Relaxed point defects in In2SiO5 (P-1)

Each is one defect in a periodic cell, named by the atoms that it adds and removes. Nearby atoms may have rearranged, and its site needn't be the most stable one. Unless it was free, the lattice is the bulk crystal's, which may come from another functional.

One O vacancy (In24O59Si12, charge +2), loosely relaxed in r2SCAN+rVV10:
95
Lattice="1.1067 -8.7053 6.1305 4.1361 7.8318 6.1485 -8.8542 -0.4517 6.1456" pbc="T T T"
O -0.979 -1.232 2.04
O -3.054 0.209 2.983
O 1.105 -3.365 3.929
In -0.833 2.773 3.959
O -0.266 0.756 4.125
Si 1.237 0.17 4.394
O 2.214 1.462 4.681
O -3.889 -2.598 4.773
In -2.199 0.075 4.891
O -2.698 2.125 4.97
Si -2.35 -3.136 5.054
Si 2.996 5.13 5.083
O -1.433 -1.791 5.319
O -6.452 -0.783 5.684
O 1.243 -0.815 5.698
In 1.866 -2.865 5.855
O -0.065 3.242 5.976
O 3.048 4.105 6.34
O -2.162 -4.09 6.36
In -4.283 1.971 6.416
In -1.786 -6.218 6.476
O -3.631 -0.107 6.513
O 1.331 -7.362 6.832
O -1 0.937 6.941
In -0.389 -0.971 7.11
O -7.364 -3.021 7.333
In -7.966 -0.999 7.283
Si -0.054 2.234 7.258
O -3.679 -6.245 7.545
O 0.395 -2.809 7.535
O 1.47 1.646 7.547
O -6.159 1.685 7.467
O -4.614 -2.413 7.578
O 0.706 5.907 7.622
Si -3.672 -1.091 7.808
Si 1.671 7.215 7.852
O -2.161 -1.649 8.173
O -1.106 -5.738 8.409
O -3.565 2.458 8.359
O 4.086 2.462 8.373
In -3.906 4.56 8.405
In 3.764 4.582 8.401
O -5.917 -5.321 8.538
In -1.496 -3.639 8.464
O 1.833 -5.401 8.623
O -0.498 2.973 8.653
In 1.887 -3.333 9.003
In -6.031 -3.058 8.998
In -0.665 5.172 9.023
O -4.295 -0.296 9.09
O -7.052 -1.05 9.224
O 3.257 -0.354 9.173
In -2.901 -6.457 9.436
In -5.315 1.739 9.393
In 2.297 1.759 9.46
O -3.056 -4.276 9.838
O -5.509 3.948 9.786
O 2.221 3.939 9.816
In -7.436 -5.92 10.023
In -2.112 2.366 9.983
O 0.027 -3.786 10.062
O -1.468 0.304 10.134
O -2.447 4.472 10.055
Si -5.311 -8.513 10.509
O -4.342 -7.208 10.768
O -5.108 -3.038 10.885
O 2.569 -3.005 10.94
In -3.454 -0.429 10.979
O 0.917 1.056 10.99
O 3.721 1.649 11.033
In 4.294 -0.388 11.067
O -3.91 1.621 11.069
Si -3.579 -3.579 11.22
Si -0.366 0.117 11.309
O -4.931 5.992 11.507
O -2.69 -2.233 11.573
O -0.013 -1.334 11.875
In 0.686 -3.341 12.013
O -1.257 2.909 12.017
In -1.686 5.006 11.97
O -6.718 -5.44 12.107
O -3.54 -4.592 12.49
In -5.491 1.533 12.584
O 2.826 -0.502 12.69
O -1.52 0.496 12.656
O -4.717 -0.489 12.778
Si -6.599 -6.52 13.324
Si -1.077 1.994 13.336
O -0.92 -3.526 13.48
In -1.556 -1.524 13.463
O -5.76 -2.862 13.708
Si -4.877 -1.517 14.033
O -3.379 -2.092 14.415
O -0.602 -1.476 15.349
O -2.676 -0.091 16.32

One Si vacancy (In24O60Si11, charge -4), loosely relaxed in r2SCAN+rVV10:
95
Lattice="1.1067 -8.7053 6.1305 4.1361 7.8318 6.1485 -8.8542 -0.4517 6.1456" pbc="T T T"
O -1.124 -1.323 2.06
In 0.665 -0.189 2.092
O -3.164 0.116 3.023
O -0.449 0.733 3.646
O 1.093 -3.281 3.878
In -0.18 2.685 4.073
O 1.909 2.183 4.585
O -3.972 -2.71 4.754
In -2.001 0.11 4.882
Si -2.403 -3.171 4.99
O -2.644 2.11 4.983
Si 2.943 5.115 5.009
O -1.498 -1.848 5.271
O -6.401 -0.727 5.665
In 1.859 -2.781 5.835
O 1.337 -0.828 5.98
O -0.158 3.276 6.157
O -2.281 -4.178 6.262
In 3.08 1.948 6.287
O 3.066 4.142 6.32
In -1.954 -6.292 6.393
In -4.17 1.93 6.419
O -3.552 -0.155 6.51
O 1.438 -7.331 6.848
O -1.01 0.901 6.97
In -0.203 -1.017 7.257
O 0.333 -3.118 7.379
O -6.1 1.782 7.379
Si -0.136 2.208 7.37
O -7.457 -2.71 7.483
O -4.554 -2.42 7.561
O 1.413 1.716 7.637
O 0.581 5.894 7.61
Si -3.532 -1.154 7.795
Si 1.563 7.18 7.872
O -2.05 -1.788 8.081
O -1.168 -5.847 8.254
In 3.804 4.553 8.299
O 1.861 -5.217 8.436
In -1.43 -3.788 8.37
O -3.624 2.411 8.408
In -4.006 4.533 8.417
O -5.874 -5.159 8.593
O -0.631 2.936 8.746
In 1.698 -3.1 9.011
In -6.004 -2.816 9.051
O -3.908 -0.336 9.14
In -0.77 5.148 9.058
O -6.415 -0.72 9.176
O 3.438 -0.317 9.243
O 0.559 -1.12 9.305
In -5.473 1.29 9.338
In -2.8 -6.503 9.402
In 2.483 1.71 9.42
O -5.518 3.982 9.737
O -3.01 -4.306 9.8
O 2.218 3.909 9.754
In -7.378 -5.846 9.948
O 0.02 -4.008 10.082
In -2.249 2.348 10.094
O -2.536 4.476 10.112
O -1.447 0.369 10.337
Si -5.243 -8.487 10.515
Si 0.033 -0.275 10.583
O -4.269 -7.186 10.738
O 1.048 0.995 10.808
O -5.047 -3.065 10.903
O 2.469 -3.11 10.956
O -4.077 1.564 11.047
O 3.809 1.67 11.085
Si -3.518 -3.6 11.182
In -3.337 -0.376 11.184
In 4.499 -0.345 11.216
O -4.998 5.969 11.412
O -2.615 -2.267 11.52
O -0.005 -1.252 11.895
O -6.616 -5.407 11.955
In 0.552 -3.352 11.996
O -1.468 2.887 12.109
In -1.85 5.091 12.06
O -3.47 -4.612 12.451
O 2.82 -0.538 12.715
O -4.829 -0.497 12.768
O -2.138 0.519 13.098
Si -6.524 -6.417 13.224
Si -1.271 1.886 13.387
O -0.988 -3.479 13.507
In -1.503 -1.409 13.477
O 0.278 1.393 13.66
O -5.734 -2.871 13.793
Si -4.864 -1.508 14.047
O -3.35 -2.087 14.321
O -4.729 1.997 14.416
O -0.584 -1.485 15.355
O -2.596 -0.028 16.308

One Si vacancy (In24O60Si11, charge -3, atomic moments summing to 0.8 μB), loosely relaxed in r2SCAN+rVV10:
95
Lattice="1.1067 -8.7053 6.1305 4.1361 7.8318 6.1485 -8.8542 -0.4517 6.1456" pbc="T T T"
O -1.107 -1.307 2.064
In 0.681 -0.177 2.16
O -3.138 0.141 3.01
O -0.4 0.728 3.747
O 1.101 -3.293 3.895
In -0.504 2.73 3.972
O 1.914 2.09 4.598
O -3.962 -2.702 4.76
In -2.03 0.09 4.889
O -2.642 2.121 4.945
Si -2.396 -3.176 4.996
Si 2.94 5.085 4.994
O -1.483 -1.854 5.284
O -6.4 -0.732 5.668
In 1.868 -2.834 5.85
O 1.316 -0.851 5.9
O -0.153 3.261 6.079
O -2.279 -4.183 6.274
O 3.053 4.129 6.32
In -1.932 -6.296 6.399
In -4.177 1.949 6.409
O -3.562 -0.133 6.497
O 1.425 -7.349 6.897
O -0.995 0.899 6.937
In -0.212 -1.011 7.249
Si -0.116 2.213 7.315
O 0.32 -3.1 7.368
O -6.106 1.781 7.405
O -7.453 -2.685 7.512
O -4.571 -2.392 7.571
O 1.432 1.707 7.603
O 0.603 5.891 7.613
Si -3.546 -1.127 7.789
Si 1.575 7.183 7.865
O -2.065 -1.761 8.073
O -1.155 -5.833 8.29
In 3.804 4.558 8.314
In -1.474 -3.759 8.355
O -3.587 2.419 8.39
In -3.992 4.532 8.433
O 1.832 -5.229 8.483
O -5.868 -5.169 8.598
O -0.607 2.946 8.695
In 1.664 -3.087 9.017
In -5.995 -2.838 9.067
O -3.913 -0.298 9.126
In -0.757 5.151 9.059
O 3.454 -0.308 9.245
O 0.574 -1.089 9.276
O -6.403 -0.704 9.267
In -5.405 1.367 9.341
In -2.846 -6.497 9.387
In 2.478 1.706 9.419
O -3.032 -4.306 9.796
O -5.511 3.871 9.754
O 2.226 3.906 9.762
In -7.378 -5.86 9.956
O -0.048 -3.923 10.076
In -2.199 2.351 10.079
O -2.523 4.47 10.107
O -1.44 0.369 10.327
Si -5.242 -8.494 10.518
Si 0.043 -0.268 10.574
O -4.273 -7.188 10.75
O 1.05 1.007 10.811
O -5.057 -3.079 10.922
O 2.473 -3.134 10.937
O -4.047 1.576 11.055
O 3.815 1.66 11.09
Si -3.521 -3.6 11.187
In -3.33 -0.374 11.172
In 4.512 -0.363 11.231
O -4.987 5.935 11.332
O -2.622 -2.264 11.515
O 0.006 -1.258 11.876
O -6.628 -5.436 11.987
In 0.571 -3.354 12.004
O -1.466 2.894 12.112
In -1.857 5.09 12.062
O -3.466 -4.611 12.458
In -5.706 1.497 12.466
O 2.828 -0.542 12.704
O -4.84 -0.512 12.761
O -2.134 0.515 13.095
Si -6.54 -6.431 13.268
Si -1.27 1.885 13.384
O -0.976 -3.477 13.506
In -1.496 -1.414 13.467
O 0.287 1.397 13.646
O -5.766 -2.852 13.799
Si -4.86 -1.51 14.054
O -3.353 -2.106 14.313
O -4.722 2.004 14.424
O -0.573 -1.477 15.352
O -2.597 -0.038 16.319

One In vacancy (In23O60Si12, charge -3), loosely relaxed in r2SCAN+rVV10:
95
Lattice="1.1067 -8.7053 6.1305 4.1361 7.8318 6.1485 -8.8542 -0.4517 6.1456" pbc="T T T"
O -0.946 -1.233 1.996
O -2.94 0.15 3.147
O 1.049 -3.341 3.902
O -0.195 0.82 4.037
Si 1.298 0.213 4.363
O 2.243 1.54 4.634
O -3.962 -2.674 4.759
Si -2.396 -3.169 4.977
O -2.639 2.087 4.979
Si 2.972 5.146 5.037
O -1.435 -1.9 5.084
In -1.819 0.071 5.307
O 1.314 -0.754 5.609
O -6.453 -0.832 5.678
In 1.63 -2.756 5.888
O -0.078 3.282 5.956
O -2.357 -4.131 6.295
O 3.053 4.148 6.321
In -1.971 -6.216 6.425
In -4.209 1.954 6.409
O -3.625 -0.117 6.581
O 1.387 -7.316 6.87
O -0.975 0.957 6.99
Si -0.054 2.223 7.22
O 0.297 -3.267 7.347
O -7.39 -3.028 7.334
In -7.94 -0.987 7.277
O -6.125 1.757 7.466
O 1.536 1.819 7.479
O -4.714 -2.336 7.603
O 0.71 5.96 7.639
Si -3.676 -1.081 7.902
Si 1.695 7.247 7.947
O -1.197 -5.749 8.341
In -1.512 -3.567 8.335
O -3.495 2.473 8.349
O -2.288 -1.698 8.367
In -3.865 4.571 8.372
In 3.722 4.582 8.42
O -5.874 -5.259 8.621
O 1.869 -5.293 8.636
O -0.484 3.011 8.624
In -6.051 -3.054 9.038
In 1.541 -2.956 8.971
In -0.671 5.18 9.013
O -6.996 -0.986 9.159
O 3.469 -0.268 9.171
O -4.302 -0.24 9.169
In -2.847 -6.558 9.433
O 0.726 -1.066 9.351
In 2.354 1.67 9.373
In -5.256 1.777 9.379
O 2.144 3.853 9.746
O -3.093 -4.346 9.811
O -5.377 3.959 9.809
In -7.403 -5.887 10.049
In 0.278 -5.888 10.013
In -2.009 2.319 9.999
O -0.122 -3.809 10.111
O -2.425 4.436 10.069
O -1.441 0.326 10.322
Si -5.293 -8.529 10.529
Si 0.067 -0.301 10.561
O -4.311 -7.245 10.792
O -5.151 -3.106 10.915
O 2.542 -3.062 10.872
O 0.994 1.049 10.856
In -3.337 -0.37 11.063
In 4.311 -0.314 11.136
O -3.887 1.681 11.067
O 3.72 1.693 11.063
Si -3.601 -3.612 11.181
O -2.716 -2.268 11.539
O -4.985 6.034 11.493
O 0.002 -1.25 11.909
In 0.683 -3.312 11.994
In -1.681 4.914 12.01
O -6.656 -5.417 12.065
O -1.315 2.799 12.102
O -3.496 -4.616 12.469
In -5.457 1.559 12.553
O -4.785 -0.501 12.715
O 2.834 -0.461 12.775
O -2.159 0.49 13.108
Si -6.575 -6.418 13.348
In -1.508 -1.427 13.424
Si -1.247 1.813 13.402
O -0.91 -3.458 13.481
O -5.83 -2.798 13.724
O 0.296 1.304 13.705
Si -4.864 -1.515 13.991
O -3.368 -2.123 14.324
O -4.715 2.028 14.5
O -0.601 -1.487 15.366
O -2.65 -0.083 16.378

One interstitial O atom (In24O61Si12, charge -2), loosely relaxed in r2SCAN+rVV10:
97
Lattice="1.1067 -8.7053 6.1305 4.1361 7.8318 6.1485 -8.8542 -0.4517 6.1456" pbc="T T T"
O -0.975 -1.254 2.081
O -3.015 0.174 3.017
O 1.113 -3.373 3.954
O -0.234 0.777 4.096
Si 1.264 0.183 4.408
O 2.206 1.502 4.661
O -3.905 -2.653 4.788
O -2.645 2.102 4.928
In -2.116 0.075 4.972
Si -2.351 -3.171 5.067
Si 2.973 5.105 5.111
O -1.425 -1.832 5.242
O 1.225 -0.807 5.7
O -6.444 -0.847 5.758
In 1.905 -2.882 5.879
O -0.119 3.273 5.965
In -1.863 -6.241 6.437
O -2.274 -4.131 6.375
In -4.215 2.046 6.407
O 3.008 4.116 6.403
O -3.676 -0.045 6.509
O -0.944 0.921 6.919
O 1.383 -7.33 7
Si -0.055 2.259 7.236
In -7.972 -1.001 7.319
In -0.24 -0.981 7.294
O -7.358 -3.035 7.386
O 0.342 -2.985 7.359
O -6.106 1.762 7.514
O 1.487 1.756 7.512
O -4.632 -2.347 7.606
O 0.699 5.913 7.622
Si -3.66 -1.034 7.808
O -2.152 -1.629 7.917
Si 1.688 7.207 7.865
O -1.198 -5.713 8.378
O -3.502 2.505 8.368
In 3.774 4.577 8.469
O -5.865 -5.304 8.618
O 1.857 -5.255 8.638
In -1.712 -3.572 8.646
O -0.531 2.982 8.63
In -5.972 -3.115 9.033
In 1.685 -3.045 9.009
O 3.381 -0.316 9.035
In -0.67 5.162 9.044
O -4.188 -0.249 9.128
O -7.016 -1.05 9.246
O 0.584 -1.061 9.289
In -2.939 -6.535 9.404
In 2.415 1.648 9.38
In -5.223 1.705 9.41
O -3.306 -4.514 9.831
O 2.225 3.874 9.838
O -5.399 3.889 9.896
In 0.283 -5.908 9.996
In -7.389 -5.93 10.06
O -0.042 -3.811 10.082
In -2.083 2.339 10.053
O -2.413 4.447 10.108
O -1.445 0.361 10.276
O -2.491 -2.365 10.443
Si -5.269 -8.547 10.612
Si 0.026 -0.27 10.603
O -4.288 -7.27 10.843
O -5.121 -3.027 10.912
O 2.555 -3.038 10.929
In 4.31 -0.471 10.906
O 1.051 0.994 10.855
O 3.775 1.591 11.047
In -3.317 -0.488 11.131
O -3.884 1.613 11.083
Si -3.511 -3.459 11.202
O -4.983 5.973 11.623
O -0.068 -1.258 11.902
In 0.621 -3.304 12.009
In -1.668 4.918 12.034
O -6.647 -5.468 12.101
O -1.311 2.8 12.109
O -3.379 -4.589 12.434
O -3.417 -2.167 12.578
In -5.45 1.568 12.573
O 2.869 -0.523 12.695
O -4.934 -0.418 12.728
O -2.152 0.469 13.108
Si -6.559 -6.46 13.392
Si -1.233 1.791 13.389
O -0.917 -3.438 13.519
In -1.568 -1.433 13.591
O 0.316 1.279 13.639
O -5.711 -2.91 13.741
Si -4.669 -1.602 13.877
In -2.822 -4.096 14.534
O -4.7 2.038 14.526
O -3.409 -2.095 14.926
O -0.554 -1.503 15.453
O -2.611 -0.079 16.472

One interstitial O atom (In24O61Si12, charge -1, atomic moments summing to 0.9 μB), loosely relaxed in r2SCAN+rVV10:
97
Lattice="1.1067 -8.7053 6.1305 4.1361 7.8318 6.1485 -8.8542 -0.4517 6.1456" pbc="T T T"
O -0.959 -1.239 2.067
O -3.021 0.136 3.066
O 1.113 -3.371 3.957
O -0.227 0.765 4.115
Si 1.27 0.171 4.425
O 2.232 1.475 4.686
O -3.902 -2.623 4.802
O -2.666 2.097 4.942
In -2.114 0.076 5.017
Si -2.352 -3.146 5.071
Si 2.978 5.123 5.091
O -1.407 -1.829 5.272
O 1.249 -0.818 5.72
O -6.45 -0.838 5.758
In 1.919 -2.889 5.88
O -0.106 3.251 5.972
In -1.945 -6.239 6.444
O -2.298 -4.132 6.365
In -4.253 2.033 6.414
O 3.04 4.117 6.374
O -3.681 -0.043 6.526
O 1.369 -7.35 6.939
O -0.933 0.906 6.928
Si -0.042 2.241 7.247
In -7.935 -1.008 7.338
In -0.243 -1.002 7.288
O -7.36 -3.041 7.38
O 0.325 -3.025 7.355
O -6.134 1.73 7.528
O 1.504 1.734 7.533
O -4.652 -2.335 7.618
O 0.714 5.902 7.634
Si -3.669 -1.033 7.824
O -2.163 -1.655 7.913
Si 1.686 7.198 7.9
O -1.198 -5.768 8.367
O -3.507 2.502 8.362
O 4.137 2.481 8.395
In 3.78 4.583 8.448
In -1.654 -3.638 8.521
O -5.872 -5.294 8.614
O 1.823 -5.29 8.636
O -0.511 2.968 8.642
In -5.98 -3.113 9.037
In 1.643 -3.089 9.03
O -4.189 -0.232 9.142
In -0.652 5.156 9.056
O 3.361 -0.282 9.24
O -7.014 -1.06 9.261
O 0.587 -1.071 9.267
In -2.94 -6.581 9.409
In -5.235 1.741 9.42
In 2.389 1.73 9.433
O -3.259 -4.527 9.78
O 2.211 3.919 9.826
O -5.399 3.933 9.853
In 0.263 -5.93 10.023
In -2.077 2.342 10.048
In -7.385 -5.926 10.054
O -0.082 -3.836 10.092
O -2.41 4.449 10.103
O -2.56 -2.342 10.259
O -1.449 0.352 10.261
Si -5.294 -8.545 10.607
Si 0.025 -0.282 10.578
O -4.332 -7.248 10.839
O 2.536 -3.07 10.932
O -5.096 -3.043 10.913
O 1.026 0.995 10.851
Si -3.492 -3.51 11.126
In -3.317 -0.427 11.128
In 4.317 -0.348 11.147
O -3.897 1.632 11.101
O 3.75 1.689 11.107
O -4.989 6.005 11.58
O -0.051 -1.281 11.868
In 0.637 -3.332 12.024
In -1.667 4.925 12.034
O -6.637 -5.47 12.106
O -1.294 2.809 12.104
O -3.011 -2.207 12.248
O -3.412 -4.593 12.409
In -5.451 1.547 12.594
O 2.822 -0.504 12.749
O -4.855 -0.479 12.819
O -2.161 0.483 13.084
Si -6.576 -6.474 13.387
Si -1.247 1.801 13.385
O -0.889 -3.435 13.539
In -1.474 -1.385 13.567
O 0.289 1.248 13.655
O -5.781 -2.827 13.795
Si -4.846 -1.499 14.089
In -2.787 -4.101 14.498
O -3.391 -2.074 14.621
O -0.561 -1.501 15.459
O -2.648 -0.103 16.436

One interstitial Si atom (In24O60Si13, charge +4), loosely relaxed in r2SCAN+rVV10:
97
Lattice="1.1067 -8.7053 6.1305 4.1361 7.8318 6.1485 -8.8542 -0.4517 6.1456" pbc="T T T"
O -1.075 -1.235 2.156
O -3.139 0.174 3.074
O 1.04 -3.352 3.938
O -0.188 0.789 4.032
Si 1.308 0.184 4.392
O 2.247 1.512 4.626
O -3.981 -2.574 4.829
O -2.592 2.096 4.841
In -2.023 0.079 4.861
Si -2.44 -3.135 5.104
Si 2.97 5.147 5.131
O -1.533 -1.793 5.421
O 1.205 -0.803 5.684
O -6.329 -0.65 5.719
In 1.861 -2.893 5.847
O -0.307 3.228 6.008
Si -5.307 0.597 6.219
In -2.018 -6.258 6.418
O -2.365 -4.131 6.387
O 2.947 4.161 6.416
O -3.874 0.002 6.647
In -2.612 3.127 6.585
O 1.398 -7.397 6.846
O -1.022 0.926 6.904
O -7.405 -3.02 7.342
O 0.31 -3.03 7.331
In -0.283 -0.992 7.264
O -6.071 1.515 7.319
Si -0.015 2.187 7.259
In -8.12 -1.061 7.405
O 1.502 1.696 7.487
O -4.704 -2.319 7.642
O 0.642 5.912 7.64
Si 1.587 7.225 7.915
Si -3.695 -1.091 7.971
O -2.193 -1.638 8.141
O -1.163 -5.783 8.319
In -1.533 -3.667 8.384
O 4.076 2.491 8.368
O -3.454 2.592 8.411
O 2.015 -5.323 8.528
In 3.674 4.572 8.481
O -0.558 2.934 8.618
In -4.019 4.699 8.629
O -5.872 -5.321 8.652
In -6.064 -3.123 9.04
In 1.677 -3.021 8.99
In -0.66 5.102 9.045
O -7 -1.051 9.215
O 0.58 -1.054 9.212
O 3.366 -0.289 9.173
O -4.241 -0.239 9.221
In -2.923 -6.434 9.43
In 2.355 1.732 9.418
In -5.199 1.764 9.375
In 0.396 -5.927 9.822
O -3.054 -4.311 9.832
O -5.464 3.902 9.898
O 2.123 3.949 9.853
In -7.478 -5.917 9.997
O -0.008 -3.861 10.046
In -2.04 2.344 10.118
O -2.421 4.499 10.141
O -1.486 0.318 10.24
Si 0.012 -0.278 10.529
O -4.3 -7.441 10.841
O 0.979 1.019 10.817
O -5.119 -3.103 10.916
O 2.58 -2.961 10.9
In 4.21 -0.37 11.117
O -3.907 1.737 11.09
O 3.711 1.674 11.094
Si -3.574 -3.572 11.213
In -3.357 -0.303 11.173
O -2.674 -2.224 11.475
O -4.928 6.019 11.539
O 0.007 -1.291 11.817
O -6.592 -5.506 11.991
In 0.766 -3.281 11.956
O -1.283 2.758 12.136
In -1.673 4.823 12.083
O -3.387 -4.559 12.505
In -5.467 1.591 12.558
O -4.864 -0.488 12.707
O 2.796 -0.508 12.752
O -2.164 0.431 13.077
Si -6.587 -6.505 13.248
In -1.537 -1.531 13.276
O -0.914 -3.619 13.423
Si -1.26 1.746 13.422
O -5.794 -2.828 13.726
O 0.286 1.24 13.731
Si -4.891 -1.477 13.995
O -3.376 -2.055 14.321
O -0.683 -1.608 15.253
O -2.734 -0.125 16.313
Si -1.307 -0.787 16.448

One interstitial In atom (In25O60Si12, charge +3), loosely relaxed in r2SCAN+rVV10:
97
Lattice="1.1067 -8.7053 6.1305 4.1361 7.8318 6.1485 -8.8542 -0.4517 6.1456" pbc="T T T"
O -0.952 -1.179 2.074
O -3.037 0.212 3.073
O 1.107 -3.367 3.949
O -0.259 0.796 4.146
Si 1.25 0.182 4.46
O 2.189 1.506 4.744
O -3.925 -2.604 4.806
In -2.133 0.067 4.98
O -2.771 2.127 5.029
Si -2.379 -3.147 5.083
Si 2.978 5.13 5.129
O -1.465 -1.818 5.397
O -6.426 -0.789 5.689
O 1.202 -0.816 5.746
In 1.849 -2.897 5.866
O -0.181 3.261 5.987
In -1.97 -6.26 6.404
O -2.315 -4.145 6.366
In -4.655 1.773 6.379
O 2.977 4.145 6.414
O -3.621 -0.065 6.583
In -2.285 3.318 6.651
O 1.286 -7.342 6.925
O -0.918 0.953 6.92
In -7.915 -0.963 7.34
In -0.311 -1.002 7.29
Si 0.087 2.198 7.252
O -7.368 -2.992 7.368
O 0.289 -3.034 7.356
O -4.645 -2.344 7.636
O -6.27 1.615 7.612
O 1.585 1.745 7.551
O 0.727 5.945 7.659
Si -3.66 -1.065 7.886
Si 1.698 7.258 7.914
O -2.168 -1.659 8.2
O -3.518 2.559 8.245
O -1.199 -5.797 8.368
In -1.552 -3.674 8.4
O -0.627 3.018 8.503
In 3.77 4.628 8.461
O -5.822 -5.278 8.619
O 1.81 -5.216 8.575
In -4.049 4.684 8.667
In -6.015 -3.086 9.042
In 1.635 -3.029 9.003
In -0.639 5.239 9.064
O 0.596 -1.05 9.236
O 3.406 -0.274 9.172
O -4.227 -0.241 9.175
O -7.024 -1.03 9.288
In -2.975 -6.473 9.362
In 2.465 1.768 9.447
In -5.287 1.689 9.453
O -3.077 -4.318 9.801
O 2.198 3.961 9.824
In 0.333 -5.932 9.881
O -5.478 3.852 9.902
In -7.361 -5.929 10.015
O -0.075 -3.844 10.14
In -2.039 2.367 10.101
O -2.418 4.47 10.06
O -1.466 0.36 10.206
Si -5.373 -8.592 10.463
Si 0.036 -0.222 10.523
O -4.407 -7.262 10.668
O 1 1.076 10.779
O -5.104 -3.117 10.945
O 2.593 -2.97 10.88
O -3.897 1.707 11.049
In 4.287 -0.364 11.13
In -3.329 -0.348 11.111
O 3.77 1.688 11.115
Si -3.555 -3.582 11.183
O -2.656 -2.256 11.514
O -4.923 5.987 11.486
O -0.008 -1.196 11.839
In 0.823 -3.134 11.961
In -1.671 4.96 12.044
O -6.574 -5.489 12.065
O -1.311 2.847 12.094
O -3.34 -4.649 12.447
In -5.388 1.586 12.597
O -4.827 -0.502 12.697
O 2.79 -0.507 12.717
O -2.181 0.512 13.026
Si -6.664 -6.469 13.351
O -0.846 -3.461 13.42
In -1.522 -1.402 13.374
Si -1.252 1.822 13.365
O 0.289 1.276 13.622
O -5.797 -2.832 13.75
Si -4.885 -1.483 13.994
O -3.369 -2.086 14.294
O -4.682 2.068 14.521
O -0.653 -1.552 15.314
O -2.717 -0.146 16.34

One interstitial In atom (In25O60Si12, charge +1), loosely relaxed in r2SCAN+rVV10:
97
Lattice="1.1067 -8.7053 6.1305 4.1361 7.8318 6.1485 -8.8542 -0.4517 6.1456" pbc="T T T"
O -0.947 -1.214 2.067
O -3.019 0.177 3.047
In -0.836 2.812 3.959
O -0.256 0.795 4.087
Si 1.248 0.22 4.397
O 2.207 1.524 4.656
O -3.908 -2.649 4.81
O -2.69 2.139 4.945
In -2.122 0.089 4.986
Si -2.364 -3.141 5.054
Si 2.98 5.136 5.097
O -1.45 -1.822 5.38
O 1.215 -0.744 5.713
In 2.021 -2.709 5.836
O -6.424 -0.83 5.757
O -0.096 3.286 5.972
O -2.207 -4.194 6.326
O 3.03 4.135 6.376
In -4.184 2.032 6.467
In -0.008 -4.951 6.649
O -3.629 -0.058 6.57
O 1.409 -7.296 6.927
O -0.977 0.956 6.915
Si -0.045 2.263 7.241
O 0.386 -2.998 7.291
In -7.942 -0.994 7.305
In -0.309 -0.962 7.254
O -7.35 -3.031 7.365
O 1.494 1.717 7.496
O -4.592 -2.378 7.626
O -6.052 1.713 7.559
O 0.715 5.914 7.649
Si -3.679 -1.03 7.871
Si 1.693 7.202 7.902
O -2.166 -1.61 8.183
O -1.229 -5.721 8.315
O -3.47 2.513 8.393
In 3.799 4.603 8.424
In -3.866 4.626 8.475
O -5.848 -5.232 8.586
O 1.767 -5.243 8.552
O -0.483 2.998 8.64
In -1.745 -3.577 8.678
In -6.004 -3.044 9.025
In 1.687 -3.025 9.062
In -0.664 5.188 9.057
O 0.57 -1.096 9.201
O -4.252 -0.268 9.19
O 3.406 -0.242 9.203
O -7.037 -1.048 9.253
In -2.971 -6.566 9.447
In 2.377 1.791 9.383
In -5.194 1.771 9.459
O -5.43 3.956 9.84
O 2.247 3.963 9.813
In -7.325 -5.947 9.917
O -3.196 -4.403 9.924
In -2.023 2.342 10.035
O -7.713 -3.836 10.133
O -0.086 -3.778 10.082
O -2.401 4.453 10.112
O -1.516 0.293 10.222
Si -0.028 -0.31 10.49
Si -5.278 -8.543 10.599
O 0.916 1.032 10.691
O -4.341 -7.221 10.883
O -5.052 -2.939 10.914
O 2.549 -3.017 10.956
In -3.372 -0.375 11.144
In 4.323 -0.37 11.115
O -3.885 1.684 11.123
O 3.74 1.692 11.089
Si -3.571 -3.572 11.291
O -2.607 -2.271 11.504
O -4.945 6.001 11.547
O 0.025 -1.214 11.845
In 0.658 -3.301 12.038
In -1.657 4.924 12.032
O -6.652 -5.446 12.13
O -1.248 2.78 12.085
In 1.788 1.341 12.549
O -3.56 -4.558 12.577
In -5.482 1.567 12.569
O -4.861 -0.519 12.727
O 2.834 -0.522 12.72
O -2.266 0.481 13.075
Si -6.441 -6.495 13.402
Si -1.342 1.791 13.368
O -0.909 -3.416 13.516
In -1.451 -1.375 13.488
O -5.775 -2.796 13.801
O 0.134 1.118 13.754
Si -4.836 -1.467 14.049
O -3.339 -2.052 14.36
O -4.71 2.036 14.505
O -0.56 -1.477 15.433
O -2.645 -0.114 16.42
